Relaxed crystal structures

YRuGe (Pnma), relaxed in r2SCAN:
{"group": "Pnma", "cell": {"a": 7.041, "b": 4.408, "c": 7.205}, "sites": [["Y", "4c", -0.0143, 0.25, 0.1917], ["Ru", "4c", 0.1538, 0.25, 0.5644], ["Ge", "4c", 0.2991, 0.25, 0.8941]]}

La2Ru2Ge2N (P-4m2), no spin, relaxed in r2SCAN:
{"group": "P-4m2", "cell": {"a": 4.252, "c": 7.803}, "sites": [["La", "2g", 0, 0.5, 0.6659], ["Ru", "1a", 0, 0, 0], ["Ru", "1b", 0.5, 0.5, 0], ["Ge", "2g", 0, 0.5, 0.1465], ["N", "1d", 0, 0, 0.5]]}

TiTcGe (P-62m), relaxed in BEEF-vdW:
{"group": "P-62m", "cell": {"a": 6.938, "c": 3.283}, "sites": [["Ti", "3g", 0.5986, 0, 0.5], ["Tc", "3f", 0.2648, 0, 0], ["Ge", "2c", "1/3", "2/3", 0], ["Ge", "1b", 0, 0, 0.5]]}

LuOsGe (Pnma), relaxed in r2SCAN:
{"group": "Pnma", "cell": {"a": 6.855, "b": 4.253, "c": 7.35}, "sites": [["Lu", "4c", -0.001, 0.25, 0.1864], ["Os", "4c", 0.1591, 0.25, 0.5589], ["Ge", "4c", 0.2938, 0.25, 0.8843]]}

LuOsGe (I4/mmm), relaxed in r2SCAN:
{"group": "I4/mmm", "cell": {"a": 4.045, "c": 13.899}, "sites": [["Lu", "4e", 0, 0, 0.3233], ["Os", "4e", 0, 0, 0.1091], ["Ge", "4c", 0, 0.5, 0]]}
